Relaxed point defects in Sc3IrO6 (R-3)

Each is one defect in a periodic cell, named by the atoms that it adds and removes. Nearby atoms may have rearranged, and its site needn't be the most stable one. Unless it was free, the lattice is the bulk crystal's, which may come from another functional.

One interstitial Mg atom (Ir8MgO48Sc24, charge -1, atomic moments summing to 0.9 μB), loosely relaxed in r2SCAN:
81
Lattice="0 0 -10.3668 -8.8506 5.1099 -3.4556 8.8506 5.1099 -3.4556" pbc="T T T"
O 0.553 8.799 -15.762
Sc -1.485 8.394 -15.234
O 2.699 7.775 -14.607
Ir 8.828 5.111 -13.66
O 3.634 4.203 -13.164
O -1.099 8.635 -13.247
Sc -3.576 5.634 -12.578
O 0.964 6.317 -12.597
Sc 2.312 7.987 -12.588
O 0.563 3.704 -12.464
O -1.514 5.339 -12.529
Sc 5.225 5.62 -12.523
O 7.332 5.329 -12.281
Sc -6.544 4.754 -11.846
O 3.479 6.446 -11.787
O -5.329 6.46 -11.844
Sc -1.365 3.407 -11.735
Sc 2.157 4.793 -11.728
Sc -0.782 7.143 -11.74
O -2.882 7.446 -11.742
O 2.58 2.738 -11.057
O -3.38 4.05 -11.136
O 5.411 4.033 -11.106
O 0.914 8.189 -10.999
Ir 4.401 7.673 -10.427
O -6.927 4.925 -9.886
O -1.071 3.763 -9.733
O 1.807 5.001 -9.698
O -0.856 6.815 -9.683
Sc 2.257 2.902 -9.051
Sc -3.126 4.335 -9.122
Sc 5.799 4.256 -9.068
O 5.003 6.233 -9.104
O -3.921 6.249 -9.046
O 2.909 7.878 -9.014
O 0.928 1.222 -8.871
Sc 0.784 8.185 -8.943
Ir -0.012 5.191 -8.686
Sc -0.857 2.205 -8.351
O -2.954 2.395 -8.384
O -5.025 4.009 -8.302
O 3.851 3.993 -8.321
Sc 3.08 5.957 -8.27
Sc -2.314 7.342 -8.279
Sc -5.929 5.964 -8.248
O -0.986 8.964 -8.066
O 0.767 3.561 -7.694
O -1.836 5.272 -7.678
O 6.932 5.301 -7.658
O 1.069 6.593 -7.582
Ir -8.346 4.98 -7.424
Ir 4.413 2.554 -6.971
Mg -0.015 0.013 -6.454
O -0.799 1.772 -6.375
O -2.723 7.453 -6.268
O -5.518 6.181 -6.216
O 3.418 6.152 -6.247
Sc 0.76 3.158 -5.663
Sc -2.215 5.39 -5.668
O 2.861 2.774 -5.648
O -3.487 3.748 -5.615
O 5.379 3.77 -5.627
Sc 6.78 5.412 -5.636
Sc 1.371 6.82 -5.58
Ir 4.505 7.613 -5.235
O -0.999 3.905 -4.862
O -0.606 6.484 -4.917
Sc -2.233 2.181 -4.844
Sc -5.235 4.59 -4.834
Sc 3.643 4.583 -4.83
O 1.544 4.914 -4.848
O -7.272 4.88 -4.541
O -3.667 6.024 -4.216
O 5.244 5.963 -4.183
O 0.946 1.831 -4.107
Ir -0.008 5.091 -3.519
O -2.528 2.388 -2.794
O -5.058 4.139 -2.828
Sc 1.319 1.676 -2.085
Ir 4.363 2.551 -1.753
O -0.606 1.46 -1.167

One interstitial Mg atom (Ir8MgO48Sc24, charge +1, atomic moments summing to 0.9 μB), loosely relaxed in r2SCAN:
81
Lattice="0 0 -10.3668 -8.8506 5.1099 -3.4556 8.8506 5.1099 -3.4556" pbc="T T T"
O 0.563 8.823 -15.68
Sc -1.498 8.358 -15.243
O 2.719 7.778 -14.592
Ir 8.844 5.11 -13.61
O 3.622 4.194 -13.16
O -1.111 8.652 -13.237
Sc -3.583 5.636 -12.594
O 0.972 6.34 -12.554
Sc 2.344 7.956 -12.598
O 0.563 3.69 -12.502
O -1.524 5.34 -12.547
Sc 5.227 5.606 -12.498
O 7.362 5.317 -12.203
Sc -6.495 4.739 -11.794
O 3.492 6.426 -11.761
O -5.322 6.456 -11.826
Sc -0.805 7.108 -11.779
Sc -1.367 3.415 -11.741
Sc 2.155 4.781 -11.721
O -2.888 7.463 -11.731
O 2.555 2.71 -11.055
O 5.382 3.966 -11.121
O -3.378 4.057 -11.144
O 0.953 8.405 -11.003
Ir 0.09 10.092 -10.945
Ir 4.427 7.657 -10.417
O -6.942 4.916 -9.794
O -1.052 3.783 -9.747
O 1.828 4.997 -9.693
O -0.792 6.862 -9.72
Sc 5.781 4.24 -9.128
Sc -3.094 4.32 -9.135
O -3.889 6.247 -9.062
O 5.038 6.212 -9.074
Sc 2.255 2.9 -9.04
O 2.918 7.886 -9.026
Sc 0.801 8.188 -8.917
O 0.93 1.19 -8.772
Ir 0.007 5.212 -8.698
Sc -0.859 2.234 -8.352
O -2.941 2.391 -8.388
O -5.008 3.992 -8.281
O 3.856 3.986 -8.322
Sc -5.795 5.947 -8.326
Sc 3.09 5.96 -8.262
Sc -2.282 7.354 -8.29
O -0.973 8.98 -8.04
O 0.76 3.58 -7.69
O -1.817 5.293 -7.699
O 7.033 5.335 -7.621
O 1.077 6.615 -7.581
Ir 4.412 2.562 -6.967
Mg -0.006 0.012 -6.743
O -0.792 1.772 -6.368
O -5.602 6.141 -6.277
O -2.749 7.448 -6.287
O 3.422 6.149 -6.236
Sc 0.761 3.136 -5.687
Sc -2.203 5.403 -5.692
O 2.848 2.758 -5.615
O -3.476 3.765 -5.629
O 5.391 3.783 -5.633
Sc 1.384 6.819 -5.574
Sc 6.731 5.444 -5.526
Ir 4.509 7.615 -5.236
Sc -2.232 2.252 -4.865
O -0.967 3.916 -4.855
O 1.538 4.906 -4.855
O -0.604 6.489 -4.925
Sc -5.228 4.595 -4.829
Sc 3.633 4.576 -4.82
O -7.3 4.891 -4.579
O -3.678 6.016 -4.235
O 0.869 1.65 -4.117
O 5.225 5.978 -4.146
Ir 0.004 5.111 -3.52
O -2.526 2.37 -2.801
O -5.067 4.136 -2.832
Sc 1.307 1.689 -2.053
Ir 4.324 2.517 -1.784
O -0.602 1.459 -1.132

One interstitial F atom (FIr8O48Sc24, charge +1), loosely relaxed in r2SCAN:
81
Lattice="0 0 -10.3668 -8.8506 5.1099 -3.4556 8.8506 5.1099 -3.4556" pbc="T T T"
O 0.564 8.844 -15.893
Sc -1.385 8.549 -15.126
O 2.636 7.85 -14.569
O -5.165 4.231 -13.104
O 3.664 4.2 -13.138
O -1.032 8.819 -13.077
O 0.61 3.622 -12.595
O -1.547 5.327 -12.568
O 7.241 5.308 -12.604
O 0.945 6.253 -12.564
Sc 2.298 7.925 -12.552
Sc 5.184 5.617 -12.514
Sc -3.647 5.657 -12.505
Ir 4.462 2.6 -12.064
Ir 0.055 10.098 -11.862
Sc -1.358 3.41 -11.804
Sc 2.151 4.746 -11.715
O 3.448 6.413 -11.688
O -5.402 6.465 -11.679
Sc -0.842 7.1 -11.726
O -2.932 7.475 -11.678
Sc -6.677 4.812 -11.643
O 0.761 8.313 -11.179
O -3.372 4.059 -11.133
O 2.641 2.708 -11.045
O 5.498 4.095 -11.036
Ir -0.002 0.01 -10.355
O -1.039 3.699 -9.776
O 1.789 4.942 -9.689
O -0.76 6.788 -9.697
O -7.077 4.898 -9.604
Sc -3.053 4.325 -9.129
O 2.923 7.915 -9.069
Sc 0.854 8.271 -9.107
O 0.937 1.215 -9.002
Sc 2.242 2.895 -9.043
Sc 5.764 4.317 -9.022
O -3.831 6.264 -9.036
O 4.979 6.268 -8.979
Ir -0.017 5.154 -8.688
Sc -0.9 2.063 -8.491
O -2.978 2.394 -8.458
O -4.977 3.961 -8.31
Sc 3.045 5.985 -8.269
Sc -2.228 7.376 -8.261
O -0.916 9.042 -8.289
O 3.801 4.005 -8.233
Sc -5.742 5.885 -8.176
O 0.645 3.442 -7.679
O -1.812 5.32 -7.67
O 1.021 6.662 -7.673
O 7.039 5.19 -7.566
O -7.436 5.474 -7.077
Ir -4.4 2.556 -6.954
Ir 4.379 2.576 -6.879
F -1.495 1.4 -6.698
O -5.355 6.244 -6.157
O 3.364 6.208 -6.244
O -2.614 7.576 -6.231
Sc 0.837 3.304 -5.7
Sc -2.227 5.509 -5.658
O -3.465 3.8 -5.636
Sc 6.654 5.456 -5.574
Sc 1.359 6.913 -5.649
O 2.818 2.731 -5.477
O 5.361 3.783 -5.548
O -1.005 4.031 -4.978
O -0.109 1.788 -4.798
Sc -2.174 2.254 -4.82
Sc -5.182 4.603 -4.765
Sc 3.628 4.618 -4.79
O 1.549 5.01 -4.829
O -0.587 6.597 -4.813
O -7.217 4.868 -4.572
O 5.143 6.036 -4.186
O -3.647 6.058 -4.144
Ir -0.016 5.105 -3.543
O -2.624 2.399 -2.805
Sc 1.39 1.636 -2.052
Ir -4.422 2.572 -1.767
O -0.592 1.442 -1.341

One interstitial F atom (FIr8O48Sc24, atomic moments summing to 0.9 μB), loosely relaxed in r2SCAN:
81
Lattice="0 0 -10.3668 -8.8506 5.1099 -3.4556 8.8506 5.1099 -3.4556" pbc="T T T"
O 0.564 8.843 -15.883
Sc -1.39 8.549 -15.122
O 2.634 7.851 -14.561
O -5.175 4.235 -13.102
O 3.664 4.198 -13.136
O -1.029 8.811 -13.077
O 0.614 3.61 -12.593
O -1.552 5.327 -12.556
O 7.246 5.305 -12.578
Sc 5.19 5.617 -12.511
Sc -3.647 5.656 -12.504
O 0.939 6.249 -12.541
Sc 2.3 7.927 -12.543
Ir 4.466 2.598 -12.063
Ir 0.072 10.096 -11.871
Sc -1.357 3.409 -11.811
Sc 2.152 4.745 -11.724
O 3.446 6.409 -11.705
O -5.402 6.465 -11.685
Sc -0.833 7.098 -11.725
O -2.934 7.472 -11.682
Sc -6.679 4.81 -11.647
O 0.777 8.313 -11.16
O -3.372 4.06 -11.133
O 2.645 2.703 -11.037
O 5.491 4.101 -11.025
Ir -0.005 0.007 -10.35
O -1.038 3.701 -9.781
O 1.796 4.941 -9.694
O -0.779 6.785 -9.696
O -7.059 4.904 -9.606
Sc -3.057 4.328 -9.129
O 2.925 7.907 -9.066
Sc 0.85 8.248 -9.091
O 0.933 1.218 -8.989
Sc 2.245 2.894 -9.041
Sc 5.765 4.315 -9.015
O -3.831 6.267 -9.025
O 4.983 6.268 -8.962
Ir -0.016 5.15 -8.687
Sc -0.899 2.068 -8.492
O -2.991 2.4 -8.487
O -4.982 3.968 -8.311
Sc 3.051 5.981 -8.271
Sc -2.231 7.374 -8.259
O -0.912 9.035 -8.3
O 3.801 4.004 -8.242
Sc -5.738 5.894 -8.169
O 0.651 3.44 -7.677
O -1.818 5.319 -7.672
O 1.021 6.655 -7.663
O 7.047 5.172 -7.559
O -7.454 5.547 -7.095
Ir -4.403 2.55 -6.96
Ir 4.376 2.576 -6.877
F -1.561 1.43 -6.724
O 3.365 6.206 -6.248
O -2.606 7.579 -6.233
O -5.351 6.231 -6.146
Sc 0.836 3.318 -5.698
Sc -2.228 5.512 -5.654
O -3.469 3.803 -5.637
Sc 6.663 5.455 -5.575
Sc 1.362 6.912 -5.637
O 2.821 2.738 -5.464
O 5.36 3.784 -5.545
O -0.997 4.044 -5.015
O -0.134 1.781 -4.895
Sc -2.175 2.265 -4.836
Sc -5.181 4.595 -4.763
Sc 3.635 4.625 -4.786
O 1.561 5.02 -4.824
O -0.585 6.597 -4.812
O -7.219 4.847 -4.589
O 5.156 6.026 -4.183
O -3.639 6.05 -4.138
Ir -0.017 5.103 -3.537
O -2.613 2.396 -2.814
Sc 1.392 1.625 -2.022
Ir -4.418 2.569 -1.77
O -0.595 1.442 -1.335

One interstitial F atom (FIr18O108Sc54, charge -1), relaxed in r2SCAN:
181
Lattice="4.4253 -7.6649 10.3668 -8.8506 0 10.3668 -4.4253 -7.6649 -10.3668" pbc="T T T"
F -4.427 -7.666 -7.682
Ir -4.429 -7.667 -5.094
O -3.64 -9.337 -4.124
O -6.269 -7.516 -4.124
O -3.377 -6.149 -4.124
O -1.531 -10.014 -2.099
Sc -3.635 -9.714 -2.109
O -7.909 -9.003 -2.099
Sc -6.597 -7.331 -2.109
Sc -3.053 -5.956 -2.108
O -3.845 -3.984 -2.099
Sc -1.381 -11.942 -1.328
Sc -6.699 -10.541 -1.315
O -5.384 -8.88 -1.323
Sc -9.655 -8.17 -1.329
Sc -0.804 -8.197 -1.315
O -2.9 -7.889 -1.323
O -5.001 -6.233 -1.323
Sc -5.782 -4.264 -1.315
Sc -2.251 -2.89 -1.328
O -3.4 -11.301 -0.689
O -8.09 -6.742 -0.689
O -1.796 -4.958 -0.689
Ir -4.429 -7.667 0.027
O -1.053 -11.753 0.698
O -7.072 -10.382 0.713
O -0.756 -8.598 0.713
O -9.657 -8.548 0.697
O -5.458 -4.021 0.713
O -2.577 -2.699 0.698
Sc -3.037 -11.099 1.346
Sc -8.097 -7.157 1.345
Sc -2.153 -4.746 1.345
O -3.839 -9.11 1.366
O -5.973 -7.456 1.366
O -3.474 -6.435 1.366
Ir -0.004 -10.265 1.72
Ir -8.892 -10.2 1.719
Ir -4.391 -2.536 1.72
Sc -0.756 -13.448 2.094
O -2.864 -13.04 2.122
O -5.008 -11.359 2.083
Sc -5.797 -9.386 2.117
Sc -11.271 -7.957 2.093
Sc -2.256 -7.992 2.117
O -9.865 -6.336 2.123
O -0.942 -6.323 2.083
Sc -5.233 -5.623 2.117
O -7.337 -5.32 2.083
O -0.558 -3.625 2.122
Sc -1.258 -1.596 2.093
O -8.111 -11.852 2.748
O 0.747 -11.949 2.728
O -10.725 -10.007 2.727
O 1.036 -8.763 2.748
O -6.212 -2.386 2.748
O -3.309 -1.044 2.728
O -1.804 -10.069 2.754
O -7.822 -8.739 2.754
O -3.661 -4.193 2.754
Ir -4.419 -12.783 3.445
Ir -8.865 -5.118 3.444
Ir -0.003 -5.101 3.445
O -5.472 -9.156 4.139
O -2.618 -7.826 4.139
O -5.196 -6.019 4.139
O -0.783 -13.663 4.233
O -11.443 -7.827 4.234
O -1.059 -1.511 4.233
O -3.844 -14.208 4.802
O -5.958 -12.56 4.785
Sc -8.053 -12.262 4.772
Sc 0.782 -12.279 4.772
O -3.479 -11.558 4.802
Sc -11.028 -9.873 4.772
Sc -2.169 -9.896 4.771
Sc -7.489 -8.509 4.771
Sc 1.363 -8.508 4.773
O -8.274 -6.544 4.802
O 0.573 -6.544 4.786
O -10.385 -4.902 4.802
O -1.533 -4.899 4.802
Sc -3.628 -4.596 4.77
O -7.901 -3.896 4.784
O 0.945 -3.89 4.801
Sc -6.596 -2.23 4.772
Sc -3.04 -0.849 4.771
Ir -4.429 -7.667 5.165
O -9.8 -11.439 5.547
O 1.523 -10.433 5.546
O -5.01 -1.13 5.547
Sc -5.785 -14.49 5.576
Sc -2.259 -13.101 5.593
O -0.952 -11.419 5.554
Sc -5.227 -10.732 5.566
O -7.321 -10.437 5.556
O -9.416 -8.802 5.554
O -0.584 -8.787 5.556
Sc -10.22 -6.829 5.593
Sc -1.375 -6.826 5.567
Sc -6.683 -5.442 5.566
Sc 2.159 -5.429 5.577
O -5.381 -3.777 5.556
Sc -9.66 -3.081 5.576
Sc -0.807 -3.071 5.592
O -2.918 -2.781 5.553
O -7.799 -13.84 6.194
O -3.659 -9.307 6.196
O -6.233 -7.514 6.196
O 2.603 -7.499 6.194
O -3.394 -6.181 6.196
O -8.09 -1.662 6.193
Ir -8.852 -10.225 6.907
Ir -0.001 -10.219 6.907
Ir -4.431 -2.557 6.907
O -5.432 -14.234 7.589
O -2.566 -12.927 7.619
O -5.177 -11.12 7.588
O -9.915 -6.65 7.619
O -1.064 -6.588 7.588
O -7.045 -5.292 7.588
O 1.76 -5.253 7.589
O -9.614 -3.515 7.589
O -0.805 -3.424 7.618
Sc -7.463 -13.583 8.215
Sc -3.624 -9.711 8.22
Sc -6.601 -7.342 8.22
Sc 2.211 -7.337 8.214
Sc -3.061 -5.948 8.22
Sc -8.035 -2.082 8.214
O -8.269 -11.634 8.281
O -1.537 -10.011 8.251
O -7.904 -8.999 8.251
O 0.927 -9.009 8.28
O -3.844 -3.991 8.251
O -5.944 -2.358 8.279
Ir -4.391 -12.756 8.619
Ir -8.854 -5.155 8.619
Ir -0.04 -5.09 8.62
O -9.454 -13.878 8.877
O 3.462 -8.914 8.878
O -7.295 -0.21 8.877
Sc -6.674 -10.536 9.027
O -5.37 -8.878 9.003
Sc -0.821 -8.177 9.027
O -2.909 -7.877 9.003
O -5.007 -6.246 9.003
Sc -5.791 -4.288 9.027
O -6.187 -12.567 9.611
O 0.695 -6.741 9.611
O -7.792 -3.694 9.611
O -3.372 -11.27 9.673
O -8.077 -6.781 9.673
O -1.837 -4.95 9.673
Ir -4.429 -7.667 10.366
O -7.046 -10.375 11.051
O -0.775 -8.579 11.051
O -5.465 -4.046 11.051
O -7.85 -13.996 11.338
O 2.764 -7.464 11.34
O -8.202 -1.54 11.339
Sc -6.599 -12.436 11.636
Sc 0.787 -7.162 11.636
Sc -7.474 -3.403 11.636
Sc -3.053 -11.049 11.695
O -3.845 -9.091 11.727
O -5.954 -7.46 11.727
Sc -8.046 -7.168 11.694
O -3.487 -6.45 11.726
Sc -2.188 -4.784 11.694
O -5.002 -11.34 12.462
Sc -5.796 -9.39 12.497
Sc -2.253 -7.989 12.497
O -0.961 -6.327 12.462
Sc -5.237 -5.622 12.496
O -7.324 -5.334 12.461
O -5.473 -9.152 14.518
O -2.621 -7.829 14.518
O -5.192 -6.02 14.518
Ir -4.429 -7.667 15.544
Ir -4.429 -7.667 20.529

One interstitial Be atom (BeIr8O48Sc24, charge +2), loosely relaxed in r2SCAN:
81
Lattice="0 0 -10.3668 -8.8506 5.1099 -3.4556 8.8506 5.1099 -3.4556" pbc="T T T"
Ir 0.021 10.189 -17.159
O 0.521 8.881 -15.57
Sc -1.623 8.378 -15.285
O 2.681 7.835 -14.543
Be 0.35 9.336 -14.058
O -0.873 8.757 -13.257
O 3.641 4.193 -13.133
Sc -3.51 5.648 -12.561
O 0.588 3.663 -12.502
O -1.469 5.323 -12.453
Sc 5.215 5.626 -12.499
O 0.974 6.326 -12.491
Sc 2.322 7.907 -12.486
O 7.312 5.275 -12.399
Sc -6.438 4.807 -11.855
O -5.289 6.459 -11.771
O -2.82 7.496 -11.769
Sc -1.33 3.384 -11.675
Sc 2.168 4.755 -11.684
O 3.487 6.406 -11.697
Sc -0.748 7.153 -11.675
O -3.348 4.052 -11.108
O 0.793 8.598 -11.065
O 2.609 2.707 -11.045
O 5.426 4.006 -11.046
Ir -4.381 7.674 -10.401
O -7.224 4.81 -9.823
O -1.01 3.633 -9.662
O 1.83 4.955 -9.654
O -0.72 6.771 -9.684
Sc -3.058 4.268 -9.085
O -3.859 6.22 -9.06
Sc 2.255 2.907 -9.021
Sc 5.745 4.314 -9.029
O 5.003 6.263 -9.024
O 2.895 7.888 -9.028
Sc 0.812 8.201 -9.013
O 0.982 1.192 -8.924
Ir 0.021 5.126 -8.635
O -2.906 2.347 -8.291
O -5.022 4.003 -8.304
O 3.859 4.008 -8.267
Sc -2.254 7.316 -8.311
Sc -0.814 2.068 -8.232
Sc -5.792 5.942 -8.241
Sc 3.049 5.977 -8.22
O -0.941 8.986 -8.173
O -1.805 5.259 -7.666
O 0.75 3.474 -7.605
O 7.024 5.265 -7.586
O 1.045 6.634 -7.572
Ir -4.43 2.562 -6.929
O -5.479 6.18 -6.251
O -2.729 7.427 -6.321
O -0.775 1.649 -6.193
O 3.395 6.17 -6.196
Sc -2.156 5.376 -5.66
O 2.907 2.728 -5.619
Sc 0.804 3.075 -5.594
O -3.458 3.759 -5.595
O 5.39 3.775 -5.579
Sc 6.703 5.423 -5.541
Sc 1.377 6.8 -5.544
Ir -0.029 0.04 -5.096
O -0.616 6.532 -4.853
Sc -2.253 2.237 -4.754
O -0.943 3.887 -4.805
Sc -5.195 4.599 -4.832
Sc 3.638 4.574 -4.796
O 1.537 4.893 -4.834
O -7.289 4.902 -4.706
O -3.622 6.027 -4.208
O 1.051 1.485 -4.144
O 5.199 5.999 -4.14
Ir 0.011 5.112 -3.475
O -5.058 4.165 -2.832
O -2.541 2.372 -2.726
Sc 1.375 1.702 -2.1
Ir -4.366 2.531 -1.739
Ir 4.387 2.54 -1.747
O -0.533 1.371 -1.257

One interstitial Be atom (BeIr8O48Sc24, atomic moments summing to 1.8 μB), loosely relaxed in r2SCAN:
81
Lattice="0 0 -10.3668 -8.8506 5.1099 -3.4556 8.8506 5.1099 -3.4556" pbc="T T T"
O 0.594 8.763 -15.929
Sc -1.385 8.471 -15.227
O 2.666 7.83 -14.579
Ir 8.845 5.109 -13.771
O -5.126 4.185 -13.166
O -0.95 8.886 -13.247
O 3.641 4.201 -13.15
Sc -3.604 5.637 -12.56
O 0.93 6.323 -12.575
Sc 2.236 7.984 -12.588
O 0.57 3.701 -12.459
O -1.522 5.346 -12.526
O 7.294 5.325 -12.46
Sc 5.208 5.62 -12.521
Sc -6.643 4.786 -11.788
O -5.349 6.458 -11.782
O 3.451 6.465 -11.775
O -2.862 7.491 -11.806
Sc -1.374 3.42 -11.723
Sc 2.156 4.803 -11.716
Sc -0.799 7.166 -11.742
O 2.627 2.755 -11.061
O 5.455 4.006 -11.12
O -3.385 4.059 -11.122
O 0.834 8.331 -11.012
Ir -4.402 7.675 -10.429
O -7.209 4.953 -9.815
O -1.08 3.689 -9.703
O 1.808 4.98 -9.687
O -0.835 6.78 -9.705
Sc 2.267 2.907 -9.054
Sc -3.104 4.289 -9.096
Sc 5.821 4.295 -9.122
O -3.911 6.233 -9.052
O 5.029 6.251 -9.104
O 0.959 1.249 -9.023
O 2.901 7.872 -9.023
Sc 0.791 8.146 -8.956
Ir -0.021 5.145 -8.686
Sc -0.826 2.08 -8.322
O -2.93 2.365 -8.324
O -5.078 4.004 -8.331
O 3.881 4.003 -8.322
Sc -5.866 5.959 -8.275
Sc 3.087 5.952 -8.264
Sc -2.303 7.328 -8.27
O -0.982 8.95 -8.134
O 0.741 3.507 -7.68
O -1.838 5.264 -7.668
O 6.935 5.264 -7.589
O 1.067 6.561 -7.605
Ir -8.671 5.097 -7.359
Ir -4.454 2.574 -6.967
O -0.668 1.505 -6.343
Be 0.006 0.009 -6.164
O -5.497 6.148 -6.249
O 3.404 6.167 -6.238
O -2.661 7.463 -6.247
O 2.898 2.758 -5.659
Sc 0.809 3.093 -5.685
O -3.46 3.739 -5.602
O 5.372 3.773 -5.592
Sc -2.178 5.409 -5.644
Sc 6.71 5.434 -5.55
Sc 1.384 6.811 -5.6
Ir -4.452 7.649 -5.227
O -0.944 3.853 -4.901
O 1.538 4.881 -4.854
O -0.585 6.508 -4.869
Sc -2.215 2.192 -4.835
Sc -5.211 4.58 -4.819
Sc 3.63 4.584 -4.812
O -7.274 4.884 -4.669
O -3.658 6.011 -4.213
O 5.186 6.003 -4.169
O 1.072 1.768 -4.084
Ir -0.007 5.076 -3.514
O -2.568 2.398 -2.807
Sc 1.373 1.727 -2.04
Ir -4.385 2.542 -1.774
O -0.604 1.481 -1.221

One interstitial Be atom (BeIr8O48Sc24, charge -2), loosely relaxed in r2SCAN:
81
Lattice="0 0 -10.3668 -8.8506 5.1099 -3.4556 8.8506 5.1099 -3.4556" pbc="T T T"
Ir 0.022 10.177 -17.203
O 0.621 8.723 -15.905
Sc -1.329 8.461 -15.139
O 2.614 7.734 -14.546
O -5.168 4.163 -13.118
O -0.885 8.741 -13.145
O -1.513 5.29 -12.489
Sc 5.259 5.545 -12.542
Sc -3.597 5.587 -12.513
O 1.008 6.243 -12.494
Sc 2.367 7.874 -12.525
O 0.574 3.663 -12.423
O 7.334 5.281 -12.436
Be 0.328 9.54 -12.402
Sc -0.756 7.1 -11.752
O -2.837 7.416 -11.824
Sc -1.361 3.37 -11.7
Sc -6.66 4.732 -11.681
Sc 2.2 4.704 -11.709
O 3.527 6.34 -11.732
O -5.345 6.409 -11.728
O 0.847 8.439 -11.194
O -3.402 4.016 -11.082
O 5.506 3.964 -11.099
O 2.654 2.675 -11.031
Ir -4.361 7.653 -10.427
Ir 4.432 7.652 -10.447
O -1.061 3.72 -9.683
O -7.127 4.821 -9.687
O 1.823 4.938 -9.694
O -0.772 6.799 -9.714
Sc 5.808 4.242 -9.075
Sc -3.063 4.287 -9.075
O 4.972 6.213 -9.113
O 2.912 7.866 -9.078
Sc 0.803 8.242 -9.135
O 0.972 1.182 -8.958
Sc 2.27 2.851 -9.014
O -3.851 6.237 -9.036
Ir 0.019 5.156 -8.673
O -2.95 2.326 -8.422
Sc -0.828 2.085 -8.317
O -5.001 3.995 -8.323
O 3.874 3.967 -8.317
Sc 3.062 5.936 -8.286
Sc -5.819 5.961 -8.258
Sc -2.241 7.337 -8.257
O -0.929 8.958 -8.186
O 0.791 3.508 -7.68
O -1.798 5.288 -7.653
O 1.076 6.65 -7.667
O 6.755 5.132 -7.55
O -0.969 1.885 -6.399
O -5.408 6.065 -6.202
O 3.391 6.131 -6.249
O -2.61 7.49 -6.225
O 2.929 2.741 -5.731
Sc 0.66 3.014 -5.617
O -3.492 3.778 -5.649
Sc -2.195 5.422 -5.635
Sc 6.734 5.43 -5.557
Sc 1.378 6.77 -5.63
O 5.384 3.739 -5.549
Ir -4.415 7.602 -5.199
Ir 4.429 7.619 -5.194
O 1.518 4.858 -4.855
Sc -2.283 2.199 -4.816
O -1.011 3.958 -4.823
Sc -5.205 4.549 -4.781
Sc 3.601 4.523 -4.831
O -0.573 6.499 -4.83
O -7.269 4.838 -4.695
O -3.639 5.976 -4.155
O 5.158 5.966 -4.167
Ir -0.228 0.837 -4.021
O 1.454 1.926 -4.049
Ir 0.017 5.067 -3.472
O 3.679 4.127 -2.795
O -2.625 2.405 -2.734
Sc 1.349 1.653 -2.049
O -0.624 1.488 -1.082

One interstitial Be atom (BeIr8O48Sc24, charge -1, atomic moments summing to 0.9 μB), loosely relaxed in r2SCAN:
81
Lattice="0 0 -10.3668 -8.8506 5.1099 -3.4556 8.8506 5.1099 -3.4556" pbc="T T T"
O 0.576 8.757 -15.93
Sc -1.4 8.475 -15.209
O 2.665 7.823 -14.596
Ir 8.831 5.111 -13.763
O -5.105 4.179 -13.169
O 3.644 4.208 -13.155
O -0.946 8.876 -13.226
Sc -3.603 5.639 -12.556
O 0.928 6.312 -12.604
Sc 2.241 7.996 -12.597
O 0.564 3.703 -12.451
O -1.521 5.347 -12.524
O 7.286 5.328 -12.452
Sc 5.206 5.624 -12.528
Sc -6.652 4.788 -11.823
O -5.353 6.46 -11.797
O 3.448 6.467 -11.786
O -2.862 7.49 -11.802
Sc -1.375 3.417 -11.72
Sc 2.152 4.801 -11.724
Sc -0.794 7.161 -11.731
O 2.618 2.76 -11.065
O 5.468 4.038 -11.099
O -3.385 4.058 -11.121
O 0.888 8.187 -10.979
Ir -4.41 7.67 -10.43
O -7.222 4.948 -9.887
O -1.084 3.692 -9.7
O 1.8 4.984 -9.691
O -0.868 6.771 -9.694
Sc 2.264 2.911 -9.062
Sc -3.115 4.305 -9.098
Sc 5.839 4.316 -9.079
O -3.913 6.235 -9.053
O 5.014 6.267 -9.114
O 0.947 1.263 -9.034
O 2.904 7.875 -9.003
Sc 0.785 8.16 -8.933
Ir -0.028 5.147 -8.683
O -5.069 4.006 -8.358
Sc -0.832 2.084 -8.313
O -2.938 2.37 -8.327
O 3.875 4.006 -8.322
Sc 3.084 5.955 -8.268
Sc -2.318 7.327 -8.265
Sc -5.929 5.96 -8.232
O -0.994 8.945 -8.12
O 0.738 3.508 -7.683
O -1.843 5.264 -7.661
O 6.901 5.314 -7.603
O 1.065 6.552 -7.596
Ir -8.333 4.991 -7.397
Ir -4.466 2.583 -6.972
O -0.675 1.493 -6.346
O -5.483 6.193 -6.22
O 3.404 6.166 -6.241
O -2.661 7.471 -6.238
Be -0.001 0.002 -6.15
O 2.892 2.758 -5.66
Sc 0.802 3.097 -5.675
O -3.472 3.748 -5.609
O 5.372 3.77 -5.605
Sc -2.19 5.408 -5.641
Sc 6.747 5.423 -5.609
Sc 1.376 6.808 -5.594
O -0.963 3.862 -4.921
O 1.539 4.883 -4.851
O -0.591 6.508 -4.865
Sc -2.208 2.17 -4.828
Sc -5.219 4.591 -4.824
Sc 3.64 4.586 -4.822
O -7.256 4.88 -4.603
O -3.657 6.024 -4.203
O 5.205 5.99 -4.187
O 0.996 1.827 -4.083
Ir -0.015 5.067 -3.52
O -2.56 2.419 -2.799
Sc 1.344 1.698 -2.067
Ir -4.377 2.536 -1.776
Ir 4.405 2.561 -1.749
O -0.614 1.478 -1.221
